Relaxed point defects in BaTm2O4 (Cmcm)

Each is one defect in a periodic cell, named by the atoms that it adds and removes. Nearby atoms may have rearranged, and its site needn't be the most stable one. Unless it was free, the lattice is the bulk crystal's, which may come from another functional.

Tm in place of one O atom (Ba10O39Tm21, charge +5), loosely relaxed in r2SCAN:
70
Lattice="-8.4236 -5.5484 0 8.4236 -5.5484 0 0 0 11.3069" pbc="T T T"
O -0.019 -11.083 0.012
O 5.077 -5.521 0.026
O -1.595 -5.577 0.165
Tm 0.14 -7.078 0.259
Tm -3.524 -7.025 0.639
Tm -1.7 -1.446 0.707
Tm 3.365 -7.039 0.805
Tm 1.642 -1.504 0.766
O 1.583 -8.369 1.13
O -3.399 -2.858 1.135
O -0.003 -2.87 1.122
O 3.369 -2.887 1.144
O -1.574 -8.259 1.266
Ba 0.053 -10.043 2.825
Tm -1.34 -6.977 2.823
O -6.659 -6.361 2.826
O 6.717 -6.436 2.826
O -3.207 -6.348 2.826
O 3.221 -6.259 2.826
Ba 5.034 -4.413 2.824
Ba -5.068 -4.288 2.825
Ba 1.707 -4.15 2.825
Ba -1.734 -3.838 2.825
O -1.573 -8.256 4.383
O 1.583 -8.369 4.522
O -3.398 -2.859 4.517
O -0.003 -2.872 4.53
O 3.369 -2.888 4.507
Tm 3.365 -7.04 4.847
Tm 1.643 -1.504 4.886
Tm -1.699 -1.445 4.945
Tm -3.523 -7.023 5.013
Tm 0.138 -7.077 5.393
O -1.597 -5.575 5.491
O -0.019 -11.082 5.639
O 5.078 -5.52 5.624
O -5.051 -5.557 5.656
O 1.706 -5.568 5.737
Tm -1.709 -9.677 6.515
Tm 1.734 -9.683 6.491
Tm 3.357 -4.077 6.457
Tm -3.378 -4.019 6.462
Tm -0.004 -4.008 6.475
O -3.319 -8.219 6.751
O 3.349 -8.234 6.758
O -1.696 -2.661 6.794
O 1.692 -2.667 6.785
O 0.001 -8.304 6.964
Ba -5.06 -6.857 8.479
Ba -1.736 -6.773 8.477
Ba 1.778 -6.761 8.478
Ba 5.045 -6.847 8.479
O -6.715 -4.865 8.479
O -0.016 -4.856 8.48
O -3.383 -4.793 8.48
O 3.429 -4.759 8.479
O 6.712 -4.845 8.48
Ba 0.006 -1.281 8.48
O 0.002 -8.306 9.995
O -3.318 -8.219 10.207
O 3.348 -8.234 10.201
O -1.697 -2.662 10.165
O 1.692 -2.668 10.174
Tm -1.709 -9.677 10.444
Tm 1.733 -9.684 10.467
Tm 3.357 -4.076 10.501
Tm -3.379 -4.018 10.498
Tm -0.004 -4.007 10.486
O 1.706 -5.569 11.221
O -5.051 -5.558 11.302

Tm in place of one O atom (Ba10O39Tm21, charge -1, atomic moments summing to 1.9 μB), loosely relaxed in r2SCAN:
70
Lattice="-8.4236 -5.5484 0 8.4236 -5.5484 0 0 0 11.3069" pbc="T T T"
O -5.036 -5.533 0.024
O -1.663 -5.535 0.046
O 1.667 -5.535 0.045
O 5.035 -5.533 0.024
O -0.001 -11.089 0.063
Tm -3.388 -7.017 0.788
Tm 3.386 -7.016 0.788
Tm -1.671 -1.5 0.804
Tm 1.671 -1.5 0.803
Tm -0.002 -7.01 0.866
O -3.368 -2.886 1.139
O 3.367 -2.886 1.14
O -1.702 -8.437 1.169
O 1.701 -8.436 1.165
O 0 -2.888 1.157
Ba 0.001 -9.853 2.838
O -6.723 -6.294 2.812
O -3.369 -6.306 2.807
O 3.369 -6.308 2.807
O 6.725 -6.295 2.813
Ba -5.033 -4.285 2.814
Ba -1.682 -4.307 2.838
Ba 1.683 -4.307 2.837
Ba 5.032 -4.286 2.816
O 0.001 -6.317 2.887
O -1.675 -8.447 4.49
O 1.676 -8.446 4.489
O -3.369 -2.901 4.47
O 0.001 -2.935 4.475
O 3.37 -2.902 4.47
Tm -3.378 -7.035 4.844
Tm 3.38 -7.036 4.844
Tm -1.659 -1.518 4.824
Tm 1.663 -1.518 4.823
Tm 0 -7.047 4.926
O 0.001 -0.091 5.527
O -4.961 -5.59 5.606
O 4.961 -5.588 5.608
O -1.69 -5.531 5.613
O 1.689 -5.533 5.617
Tm -1.825 -9.683 6.223
Tm 1.829 -9.686 6.22
Tm 0.002 -4.103 6.414
Tm -3.345 -4.05 6.399
Tm 3.348 -4.048 6.399
O -3.42 -8.211 6.741
O 3.423 -8.215 6.738
O -1.671 -2.67 6.754
O 1.671 -2.669 6.754
Tm 0.005 -8.885 8.309
Ba -5.075 -6.813 8.456
Ba 5.075 -6.816 8.458
Ba -1.813 -6.646 8.49
Ba 1.814 -6.647 8.483
O -6.848 -4.785 8.455
O 6.853 -4.782 8.46
O -3.447 -4.69 8.465
O 0.001 -4.678 8.497
O 3.448 -4.692 8.465
Ba 0 -1.402 8.456
O -3.378 -8.216 10.196
O 3.378 -8.216 10.194
O -1.681 -2.653 10.185
O 1.681 -2.653 10.185
O -0.005 -8.181 10.3
Tm -3.356 -4.039 10.524
Tm 3.354 -4.038 10.523
Tm -0.001 -4.074 10.554
Tm -1.768 -9.622 10.665
Tm 1.768 -9.623 10.664

Tm in place of one O atom (Ba10O39Tm21, charge -3), relaxed in r2SCAN:
70
Lattice="-8.4236 -5.5484 0 8.4236 -5.5484 0 0 0 11.3069" pbc="T T T"
Tm 0.005 -11.058 0.023
O -1.695 -5.556 -0.001
O 1.703 -5.555 0.001
O 4.903 -5.55 0.005
O -4.897 -5.548 0.001
Tm -3.371 -6.992 0.797
Tm 0.005 -7.038 0.781
Tm 3.378 -6.992 0.798
Tm -1.757 -1.645 0.836
Tm 1.768 -1.635 0.827
O -1.724 -8.309 1.142
O 1.733 -8.311 1.142
O 0.001 -3.113 1.223
O -3.446 -2.977 1.166
O 3.454 -2.976 1.166
Ba 0.006 -10.012 2.79
O -3.388 -6.263 2.839
O 3.397 -6.264 2.84
O 0.006 -6.245 2.83
Ba -5.125 -4.32 2.761
Ba 5.136 -4.323 2.753
O -6.623 -6.469 2.921
O 6.635 -6.471 2.923
Ba -1.699 -4.279 2.866
Ba 1.71 -4.274 2.86
O -1.705 -8.394 4.465
O 1.715 -8.393 4.467
O -3.381 -2.912 4.539
O 3.391 -2.913 4.538
O 0.006 -2.895 4.588
Tm -3.389 -7.037 4.84
Tm 0.006 -7.041 4.806
Tm 3.399 -7.035 4.841
Tm -1.684 -1.518 4.929
Tm 1.696 -1.517 4.927
O 0.005 -11.086 5.624
O 5.077 -5.55 5.65
O -5.066 -5.55 5.649
O 1.7 -5.55 5.654
O -1.689 -5.55 5.653
Tm -1.684 -9.584 6.372
Tm 1.695 -9.585 6.375
Tm -3.389 -4.064 6.461
Tm 3.399 -4.066 6.462
Tm 0.007 -4.036 6.518
O 0.005 -8.205 6.718
O -3.381 -8.188 6.759
O 3.392 -8.187 6.76
O -1.708 -2.705 6.836
O 1.72 -2.705 6.835
Ba -1.704 -6.816 8.432
Ba 1.712 -6.824 8.44
O -6.612 -4.615 8.38
O 6.622 -4.615 8.378
Ba -5.137 -6.783 8.537
Ba 5.147 -6.781 8.538
O 0.006 -4.868 8.477
O -3.392 -4.839 8.462
O 3.401 -4.842 8.462
Ba 0.005 -1.057 8.646
O -3.457 -8.121 10.131
O 3.467 -8.122 10.134
O 0 -7.99 10.081
O -1.722 -2.807 10.159
O 1.732 -2.806 10.157
Tm -1.769 -9.442 10.445
Tm 1.79 -9.458 10.456
Tm -3.363 -4.113 10.507
Tm 0.006 -4.074 10.526
Tm 3.375 -4.112 10.508

Tm in place of one O atom (Ba10O39Tm21, charge +2, atomic moments summing to 0.7 μB), loosely relaxed in r2SCAN:
70
Lattice="-8.4236 -5.5484 0 8.4236 -5.5484 0 0 0 11.3069" pbc="T T T"
O -0.007 -11.084 0.006
O 5.072 -5.527 0.008
Tm 0.168 -7.007 0.462
Tm -3.522 -6.997 0.564
Tm -1.679 -1.44 0.744
Tm 3.408 -7.053 0.774
Tm 1.655 -1.509 0.788
O -1.655 -8.375 1.076
O 1.689 -8.417 1.079
O -3.36 -2.866 1.111
O -0.002 -2.868 1.119
O 3.37 -2.878 1.118
Ba 0.097 -9.966 2.83
Tm -1.567 -7.335 2.822
O 6.743 -6.356 2.826
O -6.674 -6.318 2.827
O -3.295 -6.274 2.833
O 3.324 -6.334 2.825
Ba 4.983 -4.416 2.825
Ba -5.034 -4.252 2.827
Ba 1.636 -4.32 2.821
Ba -1.696 -3.998 2.825
O -3.362 -2.865 4.54
O -0.004 -2.871 4.531
O 3.365 -2.88 4.534
O -1.671 -8.373 4.574
O 1.692 -8.421 4.574
Tm 3.403 -7.053 4.878
Tm 1.653 -1.511 4.865
Tm -1.681 -1.439 4.91
Tm -3.525 -6.999 5.086
Tm 0.162 -7.008 5.191
O -0.01 -11.084 5.645
O 5.073 -5.526 5.644
O -5.07 -5.557 5.698
O -1.676 -5.57 5.738
O 1.724 -5.557 5.728
Tm -1.69 -9.628 6.492
Tm 1.723 -9.643 6.472
Tm 3.348 -4.077 6.46
Tm -3.347 -4.024 6.473
Tm -0.016 -4.016 6.477
O -3.371 -8.214 6.819
O 3.378 -8.208 6.803
O 1.687 -2.656 6.791
O -1.681 -2.633 6.805
O 0.011 -8.251 6.868
Ba -5.069 -6.818 8.481
Ba -1.688 -6.754 8.481
Ba 1.73 -6.793 8.478
Ba 5.052 -6.811 8.477
O -6.729 -4.825 8.48
O -3.386 -4.787 8.477
O 0.019 -4.787 8.48
O 3.394 -4.786 8.479
O 6.732 -4.82 8.479
Ba 0.011 -1.253 8.479
O -3.368 -8.217 10.144
O 0.013 -8.247 10.09
O 3.379 -8.209 10.158
O 1.688 -2.657 10.17
O -1.679 -2.633 10.154
Tm -1.685 -9.631 10.466
Tm 1.724 -9.643 10.489
Tm 3.35 -4.076 10.498
Tm -3.345 -4.025 10.48
Tm -0.015 -4.016 10.486
O -1.684 -5.573 11.204
O 1.724 -5.556 11.226
O -5.063 -5.557 11.26

Tm in place of one O atom (Ba10O39Tm21, charge +4, atomic moments summing to 0.7 μB), loosely relaxed in r2SCAN:
70
Lattice="-8.4236 -5.5484 0 8.4236 -5.5484 0 0 0 11.3069" pbc="T T T"
O -0.015 -11.08 0.013
O -1.651 -5.586 0.032
O 5.078 -5.523 0.019
Tm 0.158 -7.03 0.339
Tm -3.533 -7.011 0.6
Tm -1.69 -1.443 0.716
Tm 3.389 -7.048 0.79
Tm 1.647 -1.514 0.774
O 1.623 -8.391 1.11
O -3.377 -2.863 1.127
O -0.005 -2.871 1.12
O 3.365 -2.887 1.132
O -1.613 -8.316 1.196
Ba 0.08 -10.048 2.824
Tm -1.437 -7.099 2.825
O 6.732 -6.403 2.826
O -6.666 -6.345 2.826
O -3.272 -6.332 2.826
O 3.281 -6.299 2.826
Ba 5 -4.428 2.823
Ba -5.05 -4.281 2.825
Ba 1.663 -4.255 2.823
Ba -1.703 -3.921 2.824
O 1.623 -8.391 4.542
O -1.614 -8.315 4.454
O -3.377 -2.865 4.524
O -0.005 -2.873 4.532
O 3.365 -2.889 4.52
Tm 3.389 -7.049 4.862
Tm 1.647 -1.514 4.878
Tm -1.69 -1.444 4.935
Tm -3.533 -7.011 5.051
Tm 0.158 -7.03 5.314
O -0.015 -11.081 5.637
O -1.651 -5.586 5.622
O 5.078 -5.523 5.63
O -5.063 -5.555 5.673
O 1.719 -5.564 5.745
Tm 1.729 -9.659 6.479
Tm -1.698 -9.646 6.498
Tm 3.354 -4.077 6.463
Tm -3.358 -4.021 6.471
Tm -0.009 -4.003 6.484
O -3.342 -8.221 6.779
O 3.366 -8.226 6.774
O 1.688 -2.662 6.792
O -1.688 -2.647 6.804
O 0.007 -8.267 6.915
Ba -5.065 -6.832 8.481
Ba -1.716 -6.764 8.478
Ba 1.762 -6.776 8.477
Ba 5.055 -6.818 8.479
O -6.72 -4.836 8.479
O -3.381 -4.791 8.48
O -0.001 -4.831 8.48
O 3.413 -4.772 8.48
O 6.724 -4.815 8.479
Ba 0.007 -1.247 8.481
O 0.008 -8.266 10.043
O -3.341 -8.221 10.179
O 3.366 -8.226 10.185
O 1.688 -2.663 10.167
O -1.688 -2.648 10.155
Tm 1.73 -9.661 10.48
Tm -1.697 -9.647 10.46
Tm 3.354 -4.076 10.497
Tm -3.358 -4.022 10.489
Tm -0.009 -4.003 10.476
O 1.719 -5.565 11.211
O -5.062 -5.556 11.286

Tm in place of one O atom (Ba10O39Tm21, charge -2, atomic moments summing to 1 μB), loosely relaxed in r2SCAN:
70
Lattice="-8.4236 -5.5484 0 8.4236 -5.5484 0 0 0 11.3069" pbc="T T T"
O 1.69 -5.564 0
O -4.863 -5.547 0.003
O 4.872 -5.55 0.007
Tm 0.005 -10.998 0.058
Tm 0.005 -7.05 0.768
Tm -3.341 -7.005 0.795
Tm 3.348 -7.004 0.795
Tm -1.796 -1.606 0.86
Tm 1.805 -1.603 0.857
O -1.69 -8.377 1.1
O 1.699 -8.379 1.1
O -3.442 -2.956 1.166
O 0.003 -3.05 1.208
O 3.451 -2.955 1.167
O -3.371 -6.277 2.826
O 0.005 -6.263 2.818
O 3.38 -6.278 2.827
Ba -5.101 -4.315 2.767
Ba 5.112 -4.316 2.762
Ba 0.006 -10.005 2.918
O -6.621 -6.439 2.932
O 6.632 -6.441 2.932
Ba -1.687 -4.28 2.861
Ba 1.698 -4.277 2.858
O -1.702 -8.393 4.462
O 1.712 -8.393 4.464
O -3.377 -2.912 4.539
O 3.387 -2.913 4.539
O 0.005 -2.895 4.586
Tm -3.389 -7.034 4.838
Tm 0.006 -7.025 4.814
Tm 3.399 -7.033 4.84
Tm -1.692 -1.524 4.933
Tm 1.703 -1.523 4.932
O 0.005 -11.089 5.639
O -5.06 -5.548 5.647
O 5.07 -5.548 5.647
O -1.685 -5.549 5.653
O 1.696 -5.548 5.654
Tm -1.694 -9.576 6.367
Tm 1.704 -9.576 6.368
Tm -3.386 -4.066 6.464
Tm 3.396 -4.066 6.465
Tm 0.006 -4.046 6.511
O 0.005 -8.203 6.718
O -3.379 -8.186 6.76
O 3.389 -8.186 6.761
O -1.702 -2.7 6.843
O 1.713 -2.7 6.843
Ba -1.691 -6.814 8.437
Ba 1.699 -6.819 8.44
O -6.613 -4.647 8.364
O 6.622 -4.648 8.363
Ba -5.118 -6.793 8.529
Ba 5.127 -6.792 8.529
O 0.005 -4.854 8.487
O -3.379 -4.831 8.473
O 3.388 -4.833 8.474
Ba 0.004 -1.065 8.555
O -3.471 -8.135 10.123
O 0.002 -8.065 10.098
O 3.481 -8.136 10.126
O -1.691 -2.761 10.188
O 1.702 -2.762 10.187
Tm -1.838 -9.475 10.399
Tm 1.856 -9.486 10.404
Tm -3.326 -4.106 10.51
Tm 0.006 -4.068 10.539
Tm 3.339 -4.106 10.511
O -1.68 -5.563 11.305

Tm in place of one Ba atom (Ba19O80Tm41, charge +1), relaxed in r2SCAN:
140
Lattice="-11.7931 -5.5484 0 -6.7389 0 11.3069 -10.1084 11.0967 0" pbc="T T T"
O -13.489 -0.065 0.004
O -10.099 -0.065 0.007
O -6.756 -0.04 0.018
O -3.368 -0.026 0.016
O -18.531 5.52 0.012
O -15.161 5.534 0.008
O -11.789 5.537 0.012
O -8.424 5.537 0.005
O -5.034 5.512 0.012
Tm -15.145 -1.527 0.808
Tm -11.792 -1.545 0.831
Tm -8.438 -1.531 0.803
Tm -5.053 -1.517 0.792
Tm -16.85 4.031 0.798
Tm -13.48 4.021 0.787
Tm -10.105 4.018 0.781
Tm -6.73 4.023 0.79
Tm -20.238 4.069 0.825
Tm -11.772 9.618 0.822
O -15.164 2.635 1.127
O -11.792 2.63 1.121
O -8.417 2.633 1.125
O -5.049 2.643 1.127
O -16.849 8.195 1.128
O -18.565 2.673 1.171
O -13.441 8.222 1.171
O -10.108 8.225 1.185
O -13.347 -3.044 1.266
O -10.238 -3.045 1.266
Tm -11.794 -4.311 2.824
O -15.138 -0.796 2.826
O -8.442 -0.797 2.822
O -5.036 -0.787 2.826
O -11.79 -0.73 2.823
Ba -16.843 1.229 2.824
Ba -13.476 1.246 2.824
Ba -10.108 1.247 2.826
Ba -6.747 1.223 2.827
Ba -3.396 1.257 2.826
O -10.107 4.736 2.827
O -16.866 4.767 2.828
O -13.485 4.758 2.827
O -6.727 4.764 2.826
O -20.461 5.131 2.827
Ba -11.783 6.729 2.826
Ba -8.424 6.73 2.826
Ba -18.504 6.809 2.827
Ba -15.153 6.782 2.826
O -11.547 10.678 2.827
O -13.348 -3.045 4.383
O -10.239 -3.046 4.385
O -16.843 -2.906 4.525
O -15.167 2.636 4.523
O -11.795 2.632 4.527
O -8.421 2.632 4.528
O -21.9 2.677 4.47
O -18.566 2.675 4.482
O -16.847 8.194 4.525
O -13.441 8.221 4.485
Tm -15.147 -1.527 4.843
Tm -11.793 -1.545 4.816
Tm -8.438 -1.529 4.842
Tm -20.238 4.071 4.832
Tm -11.772 9.618 4.832
Tm -16.85 4.032 4.859
Tm -13.482 4.021 4.868
Tm -10.108 4.017 4.873
Tm -6.733 4.021 4.86
Tm -15.161 9.581 4.859
O -13.488 -0.063 5.636
O -10.097 -0.065 5.638
O -16.829 -0.035 5.626
O -6.757 -0.041 5.636
O -18.531 5.521 5.648
O -11.791 5.537 5.644
O -8.427 5.538 5.637
O -13.478 11.07 5.641
O -21.899 5.511 5.679
O -15.161 5.534 5.653
Tm -16.835 -4.084 6.445
Tm -13.455 -4.101 6.427
Tm -21.901 1.488 6.431
Tm -18.547 1.482 6.433
Tm -15.171 1.46 6.448
Tm -11.795 1.451 6.447
Tm -20.236 6.998 6.436
Tm -16.849 7.017 6.444
Tm -13.465 7.035 6.44
Tm -8.416 1.459 6.453
O -15.123 -2.703 6.742
O -20.222 2.897 6.75
O -18.571 8.397 6.739
O -11.793 -2.689 6.766
O -13.476 2.846 6.794
O -10.113 2.841 6.797
O -16.858 2.854 6.78
O -6.732 2.851 6.792
O -15.155 8.408 6.78
O -11.782 8.449 6.751
O -16.851 -4.826 8.483
Ba -20.219 -1.288 8.486
Ba -16.85 -1.291 8.483
Ba -13.48 -1.3 8.47
Ba -10.108 -1.295 8.472
O -21.903 0.74 8.458
O -18.537 0.721 8.459
O -15.162 0.703 8.476
O -11.791 0.706 8.484
O -8.416 0.711 8.491
Ba -25.268 4.271 8.481
Ba -21.899 4.27 8.484
Ba -18.528 4.276 8.482
Ba -15.162 4.277 8.479
Ba -11.79 4.275 8.478
O -23.586 6.283 8.473
O -20.213 6.29 8.487
O -16.85 6.306 8.498
O -13.474 6.299 8.484
Ba -16.849 9.806 8.478
O -18.531 -2.689 10.188
O -15.203 -2.703 10.213
O -11.789 -2.692 10.181
O -20.211 2.846 10.166
O -16.847 2.844 10.164
O -10.067 2.845 10.216
O -23.597 2.855 10.181
O -13.468 2.853 10.164
O -18.522 8.446 10.211
O -15.17 8.445 10.213
Tm -16.868 -4.101 10.526
Tm -8.399 1.445 10.525
Tm -21.907 1.464 10.508
Tm -18.529 1.453 10.505
Tm -15.151 1.459 10.505
Tm -11.777 1.464 10.511
Tm -23.59 7.013 10.517
Tm -20.208 7.033 10.526
Tm -16.85 7.038 10.535
Tm -13.493 7.034 10.526
O -16.844 11.06 11.289
